Relaxed surfaces of FeMn2S3 (I-4m2)

Miller indices refer to the conventional cell with roughly a = 3.9 Å, c = 16.5 Å. A slab's termination, or an adsorbate's site, needn't be the most stable one. Unless it was free, the lattice is the bulk crystal's, which may come from another functional.

A (110) slab (8 Fe, 16 Mn and 24 S atoms), relaxed in r2SCAN:
48
Lattice="5.534 0 0 0 16.068 0 0 0 25.3479" pbc="T T F"
S 1.709 4.029 8.539
S 3.825 12.039 8.539
S 4.022 1.006 8.624
S 1.512 15.062 8.624
Mn 5.392 2.771 8.69
S 4.239 6.681 8.681
S 1.295 9.387 8.681
Mn 0.142 13.297 8.69
Mn 0.2 5.319 9.775
Fe 2.767 8.034 9.808
Mn 5.334 10.749 9.775
Fe 0 8.034 9.916
Fe 0 0 9.976
Mn 2.724 2.454 10.014
Mn 2.81 13.614 10.014
S 4.362 3.862 11.134
S 1.172 12.206 11.134
S 1.464 6.698 11.254
S 4.069 9.37 11.254
S 1.368 1.186 11.504
S 4.166 14.882 11.504
Mn 2.929 5.236 12.446
Mn 2.605 10.832 12.446
Fe 0 8.034 12.482
Mn 0.072 2.674 12.796
Mn 5.461 13.394 12.796
Fe 2.767 0 12.932
S 4.241 6.675 13.821
S 1.292 9.393 13.821
S 1.615 4.016 13.988
S 3.919 12.052 13.988
S 4.175 1.397 14.198
S 1.359 14.671 14.198
Fe 2.767 8.034 14.991
Mn 0.23 5.386 15.278
Mn 5.304 10.682 15.278
Fe 2.767 0 15.529
Fe 0 0 15.551
Mn 2.884 2.871 15.713
Mn 2.65 13.197 15.713
S 1.403 7.095 16.634
S 4.131 8.973 16.634
S 1.43 1.376 16.72
S 4.104 14.692 16.72
S 4.356 4.349 16.879
S 1.178 11.719 16.879
Mn 3.681 6.525 17.032
Mn 1.853 9.543 17.032

A (110) slab (8 Fe, 16 Mn and 24 S atoms), relaxed in r2SCAN with the first 18 atoms held:
48
Lattice="5.534 0 0 0 16.068 0 0 0 28.1149" pbc="T T F"
Fe 0 0 12.674
Mn 2.767 2.637 12.674
Mn 0 5.397 12.674
Fe 2.767 8.034 12.674
Mn 0 10.671 12.674
Mn 2.767 13.431 12.674
S 1.383 1.26 14.057
S 4.15 4.017 14.057
S 1.383 6.774 14.057
S 4.15 9.294 14.057
S 1.383 12.051 14.057
S 4.15 14.808 14.057
Fe 2.767 0 15.441
Mn 0 2.637 15.441
Mn 2.767 5.397 15.441
Fe 0 8.034 15.441
Mn 2.767 10.671 15.441
Mn 0 13.431 15.441
S 4.345 4.36 8.437
S 1.449 1.505 8.694
S 4.205 15.007 8.691
Mn 0.014 2.993 9.742
Fe 0.134 0.197 9.902
Fe 2.775 0.205 9.981
Mn 3.161 5.122 10.119
Mn 5.182 13.688 10.206
S 4.279 1.446 11.334
S 4.116 12.002 11.281
S 1.427 14.807 11.307
S 1.422 4.077 11.383
S 4.119 6.806 11.442
S 1.387 9.233 11.399
Mn 2.745 10.667 12.486
Mn 2.789 2.633 15.629
S 4.147 1.199 16.716
S 4.112 12.111 16.731
S 1.414 14.84 16.673
S 1.418 3.968 16.834
S 4.107 6.773 16.808
S 1.255 9.48 16.781
Mn 0.352 5.654 17.909
Mn 2.372 13.156 17.995
Fe 2.759 8.24 18.134
Fe 5.398 8.231 18.213
Mn 5.52 11.027 18.372
S 1.329 6.974 19.424
S 4.085 9.539 19.422
S 1.189 12.392 19.678

A (001) slab (4 Fe, 8 Mn and 12 S atoms), relaxed in r2SCAN with the first 12 atoms held:
24
Lattice="5.534 0 0 0 5.534 0 0 0 30.348" pbc="T T F"
Mn 0 0 12.413
Mn 2.767 2.767 12.413
S 1.383 1.383 13.794
S 4.15 4.15 13.794
Mn 2.767 0 15.174
Mn 0 2.767 15.174
S 4.15 1.383 16.55
S 1.383 4.15 16.55
Fe 0 0 17.811
Fe 2.767 2.767 17.811
S 1.383 1.383 19.071
S 4.15 4.15 19.071
S 1.456 1.456 8.417
S 4.078 4.078 8.417
Mn 0 0 9.312
Fe 2.767 0 9.62
Fe 0 2.767 9.62
S 4.167 1.367 10.972
S 1.367 4.167 10.972
Mn 2.767 0 20.511
Mn 0 2.767 20.511
Mn 2.767 2.767 20.603
S 4.133 1.401 21.768
S 1.401 4.133 21.768

A (001) slab (8 Fe, 16 Mn and 24 S atoms), relaxed in r2SCAN with the first 20 atoms held:
48
Lattice="7.8262 0 0 -3.9131 7.8262 0 0 0 30.348" pbc="T T F"
Mn 1.957 1.957 12.537
Mn 5.87 1.957 12.537
Mn -1.957 5.87 12.537
Mn 1.957 5.87 12.537
S 0 1.957 13.914
S 3.913 1.957 13.914
S 0 5.87 13.914
S 3.913 5.87 13.914
Fe 0 0 15.174
Fe 3.913 0 15.174
Fe 0 3.913 15.174
Fe 3.913 3.913 15.174
S 1.957 0 16.434
S 5.87 0 16.434
S -1.957 3.913 16.434
S 1.957 3.913 16.434
Mn 1.957 1.957 17.811
Mn 5.87 1.957 17.811
Mn -1.957 5.87 17.811
Mn 1.957 5.87 17.811
S -0.076 1.956 8.446
S 3.989 1.956 8.446
S -0.076 5.87 8.446
S 3.989 5.87 8.446
Fe 5.87 1.973 9.608
Fe -1.957 5.853 9.608
Mn 0 0 9.708
Mn 3.913 0 9.708
Mn 0.139 3.913 9.701
Mn 3.774 3.913 9.701
S -1.957 3.913 11.02
S 5.87 0.044 11.131
S -1.957 7.782 11.131
S 1.957 3.913 11.229
S 0.017 1.998 19.218
S 3.896 1.998 19.218
S 0.017 5.828 19.218
S 3.896 5.828 19.218
Mn 0 0 20.576
Mn 3.913 0 20.576
Fe 1.957 2.026 20.626
Fe 1.957 5.8 20.626
Mn -0.19 3.913 20.767
Mn 4.103 3.913 20.767
S 1.957 0.185 21.828
S 1.957 7.641 21.828
S 1.957 3.913 21.891
S -1.957 3.913 22.135

A (112) slab (8 Fe, 16 Mn and 24 S atoms), relaxed in r2SCAN with the first 18 atoms held:
48
Lattice="5.534 0 0 0 16.9943 0 0 0 23.8861" pbc="T T F"
Mn 0 1.592 10.615
Mn 0 10.089 10.615
S 1.383 5.954 10.654
S 1.383 14.451 10.654
Mn 2.767 4.202 11.514
S 4.15 8.337 11.475
Mn 2.767 12.699 11.514
S 4.15 16.834 11.475
S 1.383 2.447 12.372
Fe 0 6.695 12.372
S 1.383 10.944 12.372
Fe 0 15.192 12.372
Mn 2.767 0.691 13.231
Mn 2.767 9.188 13.231
S 4.15 5.053 13.27
S 4.15 13.55 13.27
S 1.383 7.436 14.091
S 1.383 15.933 14.091
S 1.269 4.109 6.997
S 1.269 12.606 6.997
S 4.237 6.707 8.081
S 4.237 15.204 8.081
Mn 2.355 2.741 8.318
Mn 2.355 11.239 8.318
Mn 0.049 4.917 8.686
Mn 0.049 13.414 8.686
S 1.44 0.645 9.012
S 1.44 9.142 9.012
Fe 2.881 7.47 9.704
Fe 5.511 7.521 9.708
Fe 2.881 15.967 9.704
Fe 5.511 16.018 9.708
S 4.148 3.303 9.819
S 4.148 11.8 9.819
Mn 0.052 3.346 14.218
Mn 0.052 11.843 14.218
Mn 2.805 3.248 14.383
Mn 2.805 11.745 14.383
S 4.211 1.535 14.939
S 4.211 10.032 14.939
Fe 2.75 5.869 15.093
Fe 2.75 14.366 15.093
Mn 5.07 7.906 15.464
Mn 5.07 16.404 15.464
S 1.43 4.248 15.877
S 1.43 12.745 15.877
S 3.909 6.569 16.778
S 3.909 15.066 16.778

A (105) slab (10 Fe, 20 Mn and 30 S atoms), relaxed in r2SCAN with the first 20 atoms held:
60
Lattice="3.9131 0 0 0 25.3177 0 0 0 26.1692" pbc="T T F"
Fe 0 0 11.311
Fe 1.957 12.659 11.311
S 1.957 10.347 11.579
S 0 23.006 11.579
Mn 1.957 3.185 12.107
Mn 0 15.844 12.107
S 1.957 0.8 12.285
S 0 13.459 12.285
Mn 0 6.449 12.999
Mn 1.957 19.108 12.999
S 0 4.061 13.174
S 1.957 16.72 13.174
Fe 1.957 9.635 13.795
Fe 0 22.294 13.795
S 1.957 7.323 14.062
S 0 19.982 14.062
Mn 1.957 0.161 14.59
Mn 0 12.82 14.59
S 0 10.435 14.768
S 1.957 23.094 14.768
S 1.957 6.729 7.217
S 0 19.388 7.217
Mn 1.957 8.895 7.66
Mn 0 21.553 7.66
S 0 10.112 8.213
S 1.957 22.771 8.213
S 0 0.731 9.031
S 1.957 13.39 9.031
Mn 0 12.175 9.293
Mn 1.957 24.834 9.293
Fe 0 2.89 9.538
Mn 1.957 6.323 9.464
Fe 1.957 15.549 9.538
Mn 0 18.981 9.464
S 1.957 3.942 9.823
S 0 16.601 9.823
Mn 0 9.359 10.553
Mn 1.957 22.018 10.553
S 0 7.023 10.699
S 1.957 19.682 10.699
Mn 0 3.568 15.462
Mn 1.957 16.227 15.462
S 0 1.156 15.76
S 1.957 13.814 15.76
Fe 1.957 6.647 16.331
Fe 0 19.306 16.331
S 1.957 4.3 16.555
S 0 16.959 16.555
Fe 1.957 2.01 16.909
Fe 0 14.669 16.909
Mn 0 9.708 17.14
Mn 1.957 22.367 17.14
S 0 7.371 17.216
S 1.957 20.03 17.216
Mn 0 0.094 18.085
Mn 1.957 12.753 18.085
S 1.957 10.487 18.152
S 0 23.146 18.152
S 1.957 1.136 18.9
S 0 13.795 18.9
